Relaxed point defects in BaLa2ZnO5 (I4/mcm)

Each is one defect in a periodic cell, named by the atoms that it adds and removes. Nearby atoms may have rearranged, and its site needn't be the most stable one. Unless it was free, the lattice is the bulk crystal's, which may come from another functional.

One Zn vacancy (Ba10La20O50Zn9, net moment 2 μB), relaxed in r2SCAN:
89
Lattice="0 0 -11.5902 -3.4523 10.3569 -5.7951 13.8092 -6.9046 11.5902" pbc="T T T"
O -1.021 4.468 -13.18
O -2.441 7.881 -13.123
La 1.198 4.646 -11.584
O -0.006 6.903 -11.59
La -1.202 9.15 -11.576
O 0.94 2.51 -10.202
O -0.94 4.395 -10.202
O 2.436 5.886 -10.009
O -2.44 7.904 -10.037
Zn 3.453 -0.005 -8.696
Ba -0.003 0.126 -8.695
Ba 3.327 3.449 -8.691
Ba 0.003 6.779 -8.695
O 2.434 1.016 -7.376
O 5.886 2.436 -7.355
O 4.45 -0.997 -7.34
O 7.881 4.44 -7.333
O 4.451 5.893 -7.348
O 0.942 4.392 -7.183
La 5.698 -2.249 -5.791
O 6.905 0 -5.795
La 4.655 1.206 -5.799
La 8.111 2.249 -5.791
La 1.193 2.255 -5.802
O 3.45 3.458 -5.795
La -1.193 4.65 -5.802
La 5.698 4.654 -5.809
La 2.253 5.701 -5.759
O 0.011 6.913 -5.8
La -2.25 8.111 -5.781
O 7.902 -2.454 -4.251
O 2.465 0.977 -4.257
O 5.907 2.454 -4.251
O 4.429 5.893 -4.263
O 4.469 -1.019 -4.235
O 9.34 1.019 -4.235
O 1.015 4.474 -4.206
O 7.921 4.471 -4.214
Zn 6.91 -3.451 -2.894
Ba 10.362 -3.448 -2.901
Zn 3.455 -0.024 -2.903
Ba 6.905 0 -2.904
Zn 10.354 0.024 -2.903
Ba 3.447 3.448 -2.901
Zn 0 3.452 -2.898
Zn 6.899 3.451 -2.894
Ba 0.004 6.899 -2.894
O 9.367 -1.006 -1.553
O 4.442 1.006 -1.553
O 1.021 2.437 -1.589
O 5.906 4.464 -1.553
O 5.91 -2.458 -1.542
O 2.441 -0.977 -1.532
O 7.899 2.458 -1.542
O 2.476 5.917 -1.538
La 12.612 -4.646 0.006
O 10.348 -3.441 0.005
La 8.116 -2.248 0.009
La 4.656 -1.212 -0.009
La 11.561 -1.199 -0.036
O 0.006 0.002 0
O 6.905 0 0
La 2.248 1.199 -0.036
La 9.153 1.212 -0.009
La 5.693 2.248 0.009
O 3.461 3.441 0.005
O 10.346 3.444 -0.005
La 4.659 5.702 -0.014
O 9.363 -0.994 1.542
O 4.446 0.994 1.542
O 5.928 4.464 1.532
O 5.899 -2.463 1.553
O 2.44 -0.999 1.553
O 7.91 2.463 1.553
Zn 6.928 -3.449 2.903
Ba 10.482 -3.449 2.9
Ba 6.905 0 2.904
Zn 10.356 0.005 2.894
Zn 6.881 3.449 2.903
O 7.923 -2.436 4.235
O 11.375 -1.016 4.214
O 9.359 0.997 4.251
O 12.867 -4.392 4.407
La 11.556 -5.701 5.832
O 10.359 -3.458 5.795
La 9.154 -1.206 5.791
O 11.344 -0.977 7.333
O 12.794 -4.474 7.385
Ba 13.805 -6.899 8.696
